Relaxed surfaces of N11Ta12Ag13 (P-6m2)

Miller indices refer to the conventional cell with roughly a = 2.9 Å, c = 64.9 Å. A slab's termination, or an adsorbate's site, needn't be the most stable one. Unless it was free, the lattice is the bulk crystal's, which may come from another functional.

A (0001) slab (13 Ag, 11 N and 12 Ta atoms), relaxed in r2SCAN with the first 32 atoms held:
36
Lattice="2.9288 0 0 -1.4644 2.5364 0 0 0 77.4584" pbc="T T F"
Ag 0 0 12.152
Ag 0 1.691 14.503
Ag 1.464 0.845 16.859
Ag 0 1.691 19.216
Ag 0 0 21.566
Ag 1.464 0.845 23.916
Ag 0 1.691 26.269
Ag 0 0 28.632
Ag 1.464 0.845 30.989
Ta 0 1.691 33.434
N 0 0 34.901
Ta 0 1.691 36.325
N 0 0 37.773
Ta 0 1.691 39.216
N 0 0 40.66
Ta 0 1.691 42.103
N 0 0 43.546
Ta 0 1.691 44.989
N 0 0 46.433
Ta 0 1.691 47.877
N 0 0 49.32
Ta 0 1.691 50.764
N 0 0 52.207
Ta 0 1.691 53.651
N 0 0 55.094
Ta 0 1.691 56.538
N 0 0 57.98
Ta 0 1.691 59.425
N 0 0 60.867
Ta 0 1.691 62.315
N 0 0 63.739
Ta 0 1.691 65.207
Ag 0 1.691 7.462
Ag 1.464 0.845 9.797
Ag 1.464 0.845 67.631
Ag 0 0 69.937

A (0001) slab with O added as an adsorbate (39 Ag, 33 N, 1 O and 36 Ta atoms), relaxed in r2SCAN with the first 102 atoms held:
109
Lattice="0 5.0729 0 -4.3932 2.5364 0 0 0 77.4584" pbc="T T F"
Ag -2.929 1.691 6.212
Ag 0 1.691 6.212
Ag -1.464 4.227 6.212
Ag -1.464 0.845 8.547
Ag -2.929 3.382 8.547
Ag 0 3.382 8.547
Ag 0 0 10.902
Ag -1.464 2.536 10.902
Ag -2.929 5.073 10.902
Ag -2.929 1.691 13.253
Ag 0 1.691 13.253
Ag -1.464 4.227 13.253
Ag -1.464 0.845 15.609
Ag -2.929 3.382 15.609
Ag 0 3.382 15.609
Ag -2.929 1.691 17.966
Ag 0 1.691 17.966
Ag -1.464 4.227 17.966
Ag 0 0 20.316
Ag -1.464 2.536 20.316
Ag -2.929 5.073 20.316
Ag -1.464 0.845 22.666
Ag -2.929 3.382 22.666
Ag 0 3.382 22.666
Ag -2.929 1.691 25.019
Ag 0 1.691 25.019
Ag -1.464 4.227 25.019
Ag 0 0 27.382
Ag -1.464 2.536 27.382
Ag -2.929 5.073 27.382
Ag -1.464 0.845 29.739
Ag -2.929 3.382 29.739
Ag 0 3.382 29.739
Ta -2.929 1.691 32.184
Ta 0 1.691 32.184
Ta -1.464 4.227 32.184
N 0 0 33.651
N -1.464 2.536 33.651
N -2.929 5.073 33.651
Ta -2.929 1.691 35.075
Ta 0 1.691 35.075
Ta -1.464 4.227 35.075
N 0 0 36.523
N -1.464 2.536 36.523
N -2.929 5.073 36.523
Ta -2.929 1.691 37.966
Ta 0 1.691 37.966
Ta -1.464 4.227 37.966
N 0 0 39.41
N -1.464 2.536 39.41
N -2.929 5.073 39.41
Ta -2.929 1.691 40.853
Ta 0 1.691 40.853
Ta -1.464 4.227 40.853
N 0 0 42.296
N -1.464 2.536 42.296
N -2.929 5.073 42.296
Ta -2.929 1.691 43.739
Ta 0 1.691 43.739
Ta -1.464 4.227 43.739
N 0 0 45.183
N -1.464 2.536 45.183
N -2.929 5.073 45.183
Ta -2.929 1.691 46.627
Ta 0 1.691 46.627
Ta -1.464 4.227 46.627
N 0 0 48.07
N -1.464 2.536 48.07
N -2.929 5.073 48.07
Ta -2.929 1.691 49.514
Ta 0 1.691 49.514
Ta -1.464 4.227 49.514
N 0 0 50.957
N -1.464 2.536 50.957
N -2.929 5.073 50.957
Ta -2.929 1.691 52.401
Ta 0 1.691 52.401
Ta -1.464 4.227 52.401
N 0 0 53.844
N -1.464 2.536 53.844
N -2.929 5.073 53.844
Ta -2.929 1.691 55.288
Ta 0 1.691 55.288
Ta -1.464 4.227 55.288
N 0 0 56.73
N -1.464 2.536 56.73
N -2.929 5.073 56.73
Ta -2.929 1.691 58.175
Ta 0 1.691 58.175
Ta -1.464 4.227 58.175
N 0 0 59.617
N -1.464 2.536 59.617
N -2.929 5.073 59.617
Ta -2.929 1.691 61.065
Ta 0 1.691 61.065
Ta -1.464 4.227 61.065
N 0 0 62.489
N -1.464 2.536 62.489
N -2.929 5.073 62.489
Ta -2.929 1.691 63.957
Ta 0 1.691 63.957
Ta -1.464 4.227 63.957
Ag -1.465 0.87 66.408
Ag -2.95 3.37 66.408
Ag -4.371 5.905 66.408
Ag -1.465 2.456 68.745
Ag -4.323 2.577 68.745
Ag -2.998 5.113 68.744
O -1.464 4.227 69.911

A (0001) slab with O added as an adsorbate (39 Ag, 33 N, 1 O and 36 Ta atoms), relaxed in r2SCAN with the first 102 atoms held:
109
Lattice="0 5.0729 0 -4.3932 2.5364 0 0 0 77.4584" pbc="T T F"
Ag 0 0 6.271
Ag -1.464 2.536 6.271
Ag -2.929 5.073 6.271
Ag -1.464 0.845 8.577
Ag -2.929 3.382 8.577
Ag 0 3.382 8.577
Ta -2.929 1.691 11.002
Ta 0 1.691 11.002
Ta -1.464 4.227 11.002
N 0 0 12.469
N -1.464 2.536 12.469
N -2.929 5.073 12.469
Ta -2.929 1.691 13.893
Ta 0 1.691 13.893
Ta -1.464 4.227 13.893
N 0 0 15.341
N -1.464 2.536 15.341
N -2.929 5.073 15.341
Ta -2.929 1.691 16.784
Ta 0 1.691 16.784
Ta -1.464 4.227 16.784
N 0 0 18.229
N -1.464 2.536 18.229
N -2.929 5.073 18.229
Ta -2.929 1.691 19.671
Ta 0 1.691 19.671
Ta -1.464 4.227 19.671
N 0 0 21.115
N -1.464 2.536 21.115
N -2.929 5.073 21.115
Ta -2.929 1.691 22.558
Ta 0 1.691 22.558
Ta -1.464 4.227 22.558
N 0 0 24.002
N -1.464 2.536 24.002
N -2.929 5.073 24.002
Ta -2.929 1.691 25.445
Ta 0 1.691 25.445
Ta -1.464 4.227 25.445
N 0 0 26.888
N -1.464 2.536 26.888
N -2.929 5.073 26.888
Ta -2.929 1.691 28.332
Ta 0 1.691 28.332
Ta -1.464 4.227 28.332
N 0 0 29.775
N -1.464 2.536 29.775
N -2.929 5.073 29.775
Ta -2.929 1.691 31.219
Ta 0 1.691 31.219
Ta -1.464 4.227 31.219
N 0 0 32.662
N -1.464 2.536 32.662
N -2.929 5.073 32.662
Ta -2.929 1.691 34.106
Ta 0 1.691 34.106
Ta -1.464 4.227 34.106
N 0 0 35.548
N -1.464 2.536 35.548
N -2.929 5.073 35.548
Ta -2.929 1.691 36.993
Ta 0 1.691 36.993
Ta -1.464 4.227 36.993
N 0 0 38.435
N -1.464 2.536 38.435
N -2.929 5.073 38.435
Ta -2.929 1.691 39.883
Ta 0 1.691 39.883
Ta -1.464 4.227 39.883
N 0 0 41.307
N -1.464 2.536 41.307
N -2.929 5.073 41.307
Ta -2.929 1.691 42.775
Ta 0 1.691 42.775
Ta -1.464 4.227 42.775
Ag -1.464 0.845 45.22
Ag -2.929 3.382 45.22
Ag 0 3.382 45.22
Ag 0 0 47.577
Ag -1.464 2.536 47.577
Ag -2.929 5.073 47.577
Ag -2.929 1.691 49.94
Ag 0 1.691 49.94
Ag -1.464 4.227 49.94
Ag -1.464 0.845 52.293
Ag -2.929 3.382 52.293
Ag 0 3.382 52.293
Ag 0 0 54.642
Ag -1.464 2.536 54.642
Ag -2.929 5.073 54.642
Ag -2.929 1.691 56.992
Ag 0 1.691 56.992
Ag -1.464 4.227 56.992
Ag -1.464 0.845 59.349
Ag -2.929 3.382 59.349
Ag 0 3.382 59.349
Ag -2.929 1.691 61.706
Ag 0 1.691 61.706
Ag -1.464 4.227 61.706
Ag 0 0 64.056
Ag -1.464 2.536 64.056
Ag -2.929 5.073 64.056
Ag -1.478 0.853 66.415
Ag -2.915 3.39 66.415
Ag 0 3.366 66.415
Ag -2.867 1.656 68.735
Ag 0 1.762 68.735
Ag -1.526 4.192 68.735
O 0 0 69.917

A (0001) slab with O added as an adsorbate (39 Ag, 33 N, 1 O and 36 Ta atoms), relaxed in r2SCAN with the first 102 atoms held:
109
Lattice="0 5.0729 0 -4.3932 2.5364 0 0 0 77.4584" pbc="T T F"
Ag -2.929 1.691 6.212
Ag 0 1.691 6.212
Ag -1.464 4.227 6.212
Ag -1.464 0.845 8.547
Ag -2.929 3.382 8.547
Ag 0 3.382 8.547
Ag 0 0 10.902
Ag -1.464 2.536 10.902
Ag -2.929 5.073 10.902
Ag -2.929 1.691 13.253
Ag 0 1.691 13.253
Ag -1.464 4.227 13.253
Ag -1.464 0.845 15.609
Ag -2.929 3.382 15.609
Ag 0 3.382 15.609
Ag -2.929 1.691 17.966
Ag 0 1.691 17.966
Ag -1.464 4.227 17.966
Ag 0 0 20.316
Ag -1.464 2.536 20.316
Ag -2.929 5.073 20.316
Ag -1.464 0.845 22.666
Ag -2.929 3.382 22.666
Ag 0 3.382 22.666
Ag -2.929 1.691 25.019
Ag 0 1.691 25.019
Ag -1.464 4.227 25.019
Ag 0 0 27.382
Ag -1.464 2.536 27.382
Ag -2.929 5.073 27.382
Ag -1.464 0.845 29.739
Ag -2.929 3.382 29.739
Ag 0 3.382 29.739
Ta -2.929 1.691 32.184
Ta 0 1.691 32.184
Ta -1.464 4.227 32.184
N 0 0 33.651
N -1.464 2.536 33.651
N -2.929 5.073 33.651
Ta -2.929 1.691 35.075
Ta 0 1.691 35.075
Ta -1.464 4.227 35.075
N 0 0 36.523
N -1.464 2.536 36.523
N -2.929 5.073 36.523
Ta -2.929 1.691 37.966
Ta 0 1.691 37.966
Ta -1.464 4.227 37.966
N 0 0 39.41
N -1.464 2.536 39.41
N -2.929 5.073 39.41
Ta -2.929 1.691 40.853
Ta 0 1.691 40.853
Ta -1.464 4.227 40.853
N 0 0 42.296
N -1.464 2.536 42.296
N -2.929 5.073 42.296
Ta -2.929 1.691 43.739
Ta 0 1.691 43.739
Ta -1.464 4.227 43.739
N 0 0 45.183
N -1.464 2.536 45.183
N -2.929 5.073 45.183
Ta -2.929 1.691 46.627
Ta 0 1.691 46.627
Ta -1.464 4.227 46.627
N 0 0 48.07
N -1.464 2.536 48.07
N -2.929 5.073 48.07
Ta -2.929 1.691 49.514
Ta 0 1.691 49.514
Ta -1.464 4.227 49.514
N 0 0 50.957
N -1.464 2.536 50.957
N -2.929 5.073 50.957
Ta -2.929 1.691 52.401
Ta 0 1.691 52.401
Ta -1.464 4.227 52.401
N 0 0 53.844
N -1.464 2.536 53.844
N -2.929 5.073 53.844
Ta -2.929 1.691 55.288
Ta 0 1.691 55.288
Ta -1.464 4.227 55.288
N 0 0 56.73
N -1.464 2.536 56.73
N -2.929 5.073 56.73
Ta -2.929 1.691 58.175
Ta 0 1.691 58.175
Ta -1.464 4.227 58.175
N 0 0 59.617
N -1.464 2.536 59.617
N -2.929 5.073 59.617
Ta -2.929 1.691 61.065
Ta 0 1.691 61.065
Ta -1.464 4.227 61.065
N 0 0 62.489
N -1.464 2.536 62.489
N -2.929 5.073 62.489
Ta -2.929 1.691 63.957
Ta 0 1.691 63.957
Ta -1.464 4.227 63.957
Ag -1.464 0.845 66.399
Ag -2.929 3.382 66.399
Ag 0 3.382 66.406
Ag 0 0.056 68.752
Ag -1.513 2.509 68.752
Ag -2.881 5.045 68.752
O 0 3.382 69.967
